Relaxed surfaces of PTi2Te2 (R-3m)

Miller indices refer to the conventional cell with roughly a = 3.6 Å, c = 28.7 Å. A slab's termination, or an adsorbate's site, needn't be the most stable one. Unless it was free, the lattice is the bulk crystal's, which may come from another functional.

A (0001) slab (2 P, 4 Te and 4 Ti atoms), relaxed in r2SCAN+rVV10:
10
Lattice="3.6371 0 0 -1.8186 3.1499 0 0 0 30.6147" pbc="T T F"
Te 0 0 7.329
Ti 1.819 1.05 9.143
P 0 2.1 10.464
Ti 0 0 11.789
Te 1.819 1.05 13.594
Te 0 2.1 17.021
Ti 0 0 18.826
P 1.819 1.05 20.151
Ti 0 2.1 21.472
Te 0 0 23.285
